Relaxed surfaces of YBi12O20 (I23)

Miller indices refer to the conventional cell with roughly a = 10.4 Å. A slab's termination, or an adsorbate's site, needn't be the most stable one. Unless it was free, the lattice is the bulk crystal's, which may come from another functional.

A (111) slab (48 Bi, 80 O and 4 Y atoms), relaxed in r2SCAN with the first 50 atoms held:
132
Lattice="14.4429 0 0 7.2214 12.5079 0 0 0 27.1445" pbc="T T F"
O 4.79 2.766 11.786
O 9.653 2.766 11.786
O 7.221 6.977 11.786
Bi 8.51 0.813 11.907
Bi 3.67 4.731 11.907
Bi 9.484 6.964 11.907
O 16.175 6.413 11.988
O 11.909 7.802 11.988
O 15.245 10.801 11.988
O 5.49 0.003 12.209
O 11.695 4.753 12.209
O 4.479 7.752 12.209
O 0 0 12.808
Bi 12.181 0.11 12.755
Bi 1.226 1.904 12.755
Y 7.221 4.169 12.778
Bi 8.257 10.494 12.755
Bi 13.154 6.398 12.852
Bi 16.768 8.192 12.852
Bi 13.407 10.425 12.852
O 2.742 0.657 13.398
O 12.503 2.046 13.398
O 6.42 9.805 13.398
O 9.755 0.466 13.518
O 7.221 2.114 13.505
O 2.748 3.827 13.518
O 5.442 5.197 13.505
O 9.001 5.197 13.505
O 9.162 8.215 13.518
O 14.443 8.339 13.546
Bi 4.897 1.411 13.598
Bi 10.773 3.535 13.598
Bi 5.995 7.562 13.598
O 12.012 6.935 14.734
O 16.874 6.935 14.734
O 14.443 11.146 14.734
O 15.245 2.463 14.937
Bi 15.732 4.982 14.855
Bi 10.892 8.9 14.855
O 8.953 10.582 14.937
Bi 16.705 11.133 14.855
O 19.131 11.971 14.937
O 12.711 4.173 15.157
O 18.917 8.922 15.157
O 11.701 11.921 15.157
Bi 8.257 2.155 15.703
Bi 4.959 4.279 15.703
Bi 8.448 6.073 15.703
Y 14.443 8.339 15.726
O 7.221 4.169 15.756
O 13.259 1.283 7.939
O 14.107 2.153 8.581
O 9.133 11.403 8.903
O 9.326 1.917 8.964
Bi 2.512 2.607 9.014
O 19.537 11.437 9.011
Bi 8.263 9.181 9.056
O 4.426 3.636 9.189
O 8.207 6.843 9.209
Bi 11.269 0.849 9.257
O 4.102 0.954 9.291
O 5.822 8.409 9.286
O 11.62 3.237 9.523
Y 7.226 12.487 9.508
Bi 5.777 2.276 9.943
Bi 9.492 3.785 9.86
Bi 6.354 6.389 9.885
Bi 12.112 8.411 9.934
Bi 15.519 10.179 9.947
Bi 15.539 6.349 9.954
O 14.383 8.361 10.2
O 12.417 10.404 10.272
O 16.326 4.126 10.414
O 13.632 5.675 10.399
O 17.107 8.961 10.363
Bi 10.568 11.877 10.437
O 1.684 1.204 10.503
O 9.784 8.848 10.51
Bi 19.353 9.807 10.522
O 7.196 10.391 10.546
O 7.257 4.021 10.598
O 17.343 12.288 10.633
O 12.777 1.105 10.727
Bi 13.183 3.496 10.821
Bi 13.387 2.009 15.744
Bi 20.449 10.571 15.719
Bi 9.506 12.428 15.721
O 0.003 0.006 16.375
O 6.406 1.519 16.466
O 17 4.705 16.458
O 9.924 4.779 16.459
O 5.337 6.202 16.467
O 14.513 6.283 16.492
O 10.014 7.933 16.453
O 12.627 9.3 16.496
O 16.185 9.429 16.496
O 16.304 12.374 16.456
Bi 12.195 5.581 16.58
Bi 17.954 7.767 16.574
Bi 13.18 11.665 16.576
O 14.404 2.677 17.682
O 19.381 11.133 17.688
O 9.549 11.212 17.684
O 8.533 2.579 17.972
O 5.188 3.824 17.973
O 7.945 6.1 17.97
Bi 10.949 0.436 18.128
O 4.514 0.663 18.143
Bi 2.136 2.808 18.136
O 11.613 3.576 18.141
O 5.545 8.265 18.148
Bi 8.587 9.257 18.133
Bi 6.118 2.061 18.518
Bi 9.599 4.264 18.514
Bi 5.952 6.178 18.518
O 14.445 8.336 18.545
Bi 15.31 6.225 18.559
Bi 12.185 8.643 18.564
Bi 15.84 10.139 18.564
Y 7.226 12.498 18.592
O 13.415 5.514 18.937
O 17.403 8.855 18.942
O 12.515 10.64 18.941
O 1.756 1.018 19.304
O 12.689 1.014 19.295
O 7.229 10.472 19.311
Bi 13.35 3.351 19.447
Bi 19.307 9.881 19.45
Bi 10.673 11.775 19.445
O 15.757 4.115 19.491
O 10.132 9.313 19.485
O 17.446 11.584 19.487

A (111) slab (48 Bi, 80 O and 4 Y atoms), relaxed in r2SCAN with the first 66 atoms held:
132
Lattice="14.4429 0 0 7.2214 12.5079 0 0 0 25.9572" pbc="T T F"
O 12.012 6.935 10.598
O 16.874 6.935 10.598
O 14.443 11.146 10.598
Bi 15.732 4.982 10.72
Bi 10.892 8.9 10.72
Bi 16.705 11.133 10.72
O 15.245 2.463 10.801
O 8.953 10.582 10.801
O 19.131 11.971 10.801
O 12.711 4.173 11.021
O 18.917 8.922 11.021
O 11.701 11.921 11.021
Bi 8.257 2.155 11.568
O 7.221 4.169 11.62
Bi 4.959 4.279 11.568
Bi 8.448 6.073 11.568
Y 14.443 8.339 11.591
Bi 13.407 2.086 11.665
Bi 20.375 10.568 11.665
Bi 9.546 12.362 11.665
O 6.42 1.466 12.21
O 9.963 4.827 12.21
O 5.281 6.215 12.21
O 16.976 4.636 12.33
O 14.443 6.283 12.317
O 9.969 7.996 12.33
O 12.663 9.366 12.317
O 16.223 9.366 12.317
O 16.383 12.384 12.33
O 0 0 12.359
Bi 12.118 5.58 12.411
Bi 17.994 7.704 12.411
Bi 13.216 11.731 12.411
O 14.443 2.807 13.546
O 9.653 11.104 13.546
O 19.233 11.104 13.546
Bi 10.892 0.562 13.668
O 8.953 2.244 13.749
Bi 2.262 2.795 13.668
O 4.688 3.632 13.749
O 8.023 6.632 13.749
Bi 8.51 9.151 13.668
O 4.474 0.583 13.969
O 11.701 3.583 13.969
O 5.49 8.342 13.969
Y 0 0 14.539
Bi 15.479 6.324 14.516
Bi 12.181 8.449 14.516
Bi 15.669 10.243 14.516
Bi 5.932 2.229 14.613
Bi 9.546 4.023 14.613
Bi 6.186 6.256 14.613
O 14.443 8.339 14.569
O 13.641 5.635 15.158
O 17.185 8.996 15.158
O 12.503 10.385 15.158
O 1.78 1.028 15.266
O 12.663 1.028 15.266
O 16.383 4.046 15.279
O 7.221 4.169 15.307
O 9.755 8.805 15.279
O 7.221 10.453 15.266
O 17.191 12.165 15.279
Bi 13.216 3.393 15.359
Bi 19.34 9.749 15.359
Bi 10.773 11.874 15.359
O 5.324 3.077 7.815
O 9.116 3.072 7.815
O 7.225 6.359 7.815
Bi 8.274 0.834 7.912
Bi 3.807 4.926 7.912
Bi 9.584 6.748 7.912
O 16.269 6.119 8.01
O 11.608 7.867 8.01
O 15.452 11.03 8.01
O 5.917 0.104 8.087
O 11.394 5.072 8.087
O 4.353 7.331 8.087
Y 7.221 4.169 8.47
Bi 12.976 6.524 8.703
Bi 16.747 7.976 8.703
Bi 13.605 10.516 8.703
Bi 12.204 0.042 8.766
Bi 1.156 1.918 8.766
Bi 8.305 10.548 8.766
O 0 0 9.019
O 2.707 0.65 9.199
O 12.526 2.019 9.199
O 6.431 9.839 9.199
O 9.799 0.501 9.34
Bi 4.972 1.501 9.289
Bi 10.657 3.556 9.289
O 2.756 3.771 9.34
Bi 6.035 7.451 9.289
O 9.109 8.236 9.34
O 14.443 8.339 9.416
O 7.236 2.007 9.474
O 5.341 5.238 9.474
O 9.087 5.264 9.474
O 4.836 2.83 16.488
O 9.574 2.773 16.488
O 7.255 6.905 16.488
O 15.758 6.703 16.726
O 12.369 8.018 16.726
O 15.202 10.295 16.726
O 11.758 4.692 16.844
O 18.944 7.836 16.844
O 12.627 12.487 16.844
Bi 8.576 0.86 16.922
Bi 3.678 4.651 16.922
Bi 9.41 6.997 16.922
O 0 0 17.266
Bi 12.187 0.277 17.319
Bi 1.368 1.815 17.319
Bi 8.11 10.416 17.319
Bi 13.614 6.442 17.427
Bi 16.5 8.569 17.427
Bi 13.215 10.004 17.427
Y 7.221 4.169 17.48
O 2.862 0.524 17.837
O 12.558 2.216 17.837
O 6.244 9.767 17.837
O 7.189 2.098 18.083
O 5.444 5.234 18.083
O 9.032 5.177 18.083
Bi 4.836 1.467 18.189
Bi 10.754 3.455 18.189
Bi 6.074 7.586 18.189
O 10.119 0.835 18.266
O 2.885 3.327 18.266
O 8.66 8.346 18.266
O 14.443 8.339 18.334

A (211) slab (36 Bi, 60 O and 3 Y atoms), relaxed in r2SCAN with the first 37 atoms held:
99
Lattice="8.8444 0 0 0 14.4429 0 0 0 28.3878" pbc="T T F"
O 0.619 6.42 11.819
Bi 5.873 1.226 12.257
O 6.516 12.503 12.399
Bi 0.074 13.407 12.44
O 6.623 7.221 12.467
Bi 8.821 8.257 12.508
Bi 3.022 5.932 12.582
O 2.158 8.953 12.597
O 8.055 0.802 12.816
Bi 2.077 2.262 13.148
O 4.904 4.79 13.119
O 4.904 9.653 13.119
O 1.956 0 13.161
Bi 3.768 13.216 13.746
Bi 6.716 10.773 13.888
O 2.379 11.701 13.936
O 2.158 4.688 13.986
O 6.636 2.748 14.18
O 3.688 1.94 14.399
Bi 3.022 9.546 14.376
O 0.03 7.221 14.523
O 3.716 7.221 14.523
Y 5.896 7.221 14.523
O 8.275 12.711 14.526
Bi 8.821 4.959 14.633
O 0.74 2.533 14.989
Bi 5.025 3.67 15.084
O 5.327 11.695 15.106
O 0.619 9.963 15.18
Bi 7.973 1.289 15.335
O 6.623 5.442 15.55
O 6.623 9.001 15.55
Bi 0.82 12.118 15.933
O 3.568 13.641 15.989
Bi 8.821 8.448 16.427
O 0.619 5.281 16.569
Bi 3.022 6.186 16.609
O 6.948 13.513 7.602
O 7.638 2.12 8.271
Bi 0.336 12.972 8.299
O 4.285 0.967 8.44
Bi 6.264 0.662 8.52
Bi 6.302 6.273 8.518
O 5.444 8.079 8.875
O 1.938 2.226 9.108
Bi 7.94 9.55 9.092
O 2.272 12.372 9.13
O 8.009 7.182 9.329
O 8.305 11.675 9.632
O 8.442 4.518 9.664
Bi 3.698 3.232 9.782
Bi 0.975 6.047 9.752
O 0.555 14.411 9.849
Y 2.836 0.014 9.939
Bi 0.02 2.381 10.028
O 0.895 9.195 10.116
O 5.432 5.522 10.273
O 4.047 10.326 10.329
O 6.344 0 10.444
Bi 5.671 12.125 10.52
O 6.763 9.737 10.845
Bi 2.121 10.939 10.819
O 6.284 2.818 11.003
O 2.409 4.459 10.953
Bi 5.017 8.526 11.045
O 3.65 1.728 11.273
O 3.853 13.05 11.32
Bi 6.685 4.879 11.808
O 0.763 0.025 16.575
Bi 2.899 1.053 16.65
O 5.136 1.784 16.772
Bi 5.83 13.084 16.77
O 4.917 7.242 17.08
O 2.15 8.016 17.125
O 7.909 2.377 17.345
O 7.874 12.052 17.328
Bi 5.064 9.529 17.414
Bi 6.762 6.045 17.691
O 5.195 4.674 18.066
O 5.128 11.703 18.115
Bi 0.574 3.673 18.241
O 6.852 9.208 18.388
O 0.746 9.861 18.395
O 6.685 0.058 18.65
Bi 6.099 2.096 18.571
Y 0 14.395 18.608
O 2.844 0.236 18.843
O 2.63 5.929 18.894
O 7.825 4.608 19.076
Bi 7.943 10.935 19.135
O 3.847 9.267 19.213
Bi 2.061 8.331 19.258
O 3.445 2.982 19.427
O 0.832 12.611 19.485
Bi 2.918 12.679 19.726
O 0.58 1.697 19.784
Bi 4.124 4.861 19.847
Bi 2.436 1.451 20.741
O 2.791 13.868 21.389

A (110) slab (24 Bi, 40 O and 2 Y atoms), relaxed in r2SCAN with the first 29 atoms held:
66
Lattice="8.8444 0 0 -2.9481 8.3386 0 0 0 29.7371" pbc="T T F"
Y 0 0 12.124
O 2.978 0 12.124
O 6.664 0 12.124
O -0.993 2.807 12.124
O -2.221 6.283 12.124
O 0.619 5.635 12.925
Bi 5.97 2.086 13.159
Bi 0.82 3.393 13.35
Bi 3.022 6.398 13.413
O 0.727 1.028 13.904
O 5.327 4.173 13.855
O 3.568 2.046 14.064
Bi 2.925 0.11 14.386
Bi 6.716 5.58 14.448
O 4.904 6.935 14.555
O 2.158 7.802 14.657
O -0.569 3.583 14.866
O 2.379 4.753 14.871
Bi 7.973 0.562 15.675
Bi 3.768 3.535 15.794
O 6.516 4.827 16.603
O -2.208 7.996 16.597
O 3.688 0.466 16.812
O 1.956 2.766 16.914
Bi 0.074 4.023 17.02
Bi 2.077 6.964 17.083
O 3.688 8.215 17.405
O -0.79 2.244 17.613
O 3.675 5.197 17.565
O 7.486 0.671 8.107
Bi -2.656 7.943 8.523
Bi 2.093 4.906 8.635
O 3.705 3.877 9.304
O 3.727 0.453 9.395
O 6.804 4.696 9.728
O 4.936 6.883 9.832
Bi 5.89 0.015 9.902
Bi 7.807 2.851 9.919
O 0.793 3.885 9.889
O 2.192 6.334 10.147
O 0.766 0.805 10.219
Bi 2.998 1.804 10.724
Bi 5.056 4.946 10.813
O 5.176 2.347 11.237
Bi -0.183 6.393 11.158
Bi 1.993 0.854 17.99
Bi 5.856 6.048 18.138
Bi 5.956 2.073 18.393
O -0.713 6.644 18.663
O 0.772 3.888 19.234
O 6.304 4.182 19.432
Y 2.871 4.408 19.433
O 3.843 2.431 19.477
O 1.963 6.723 19.562
O 6.3 1.168 20.238
Bi -0.179 6.729 20.64
O 2.266 0.461 20.663
O 4.139 5.498 20.821
Bi 0.213 2.883 20.917
O -2.216 6.665 21.207
Bi 3.213 7.498 21.152
Bi 3.664 1.742 21.449
Bi 6.032 4.717 21.47
O 2.166 3.251 21.559
O -0.416 4.776 21.596
O 1.218 7.387 22.038
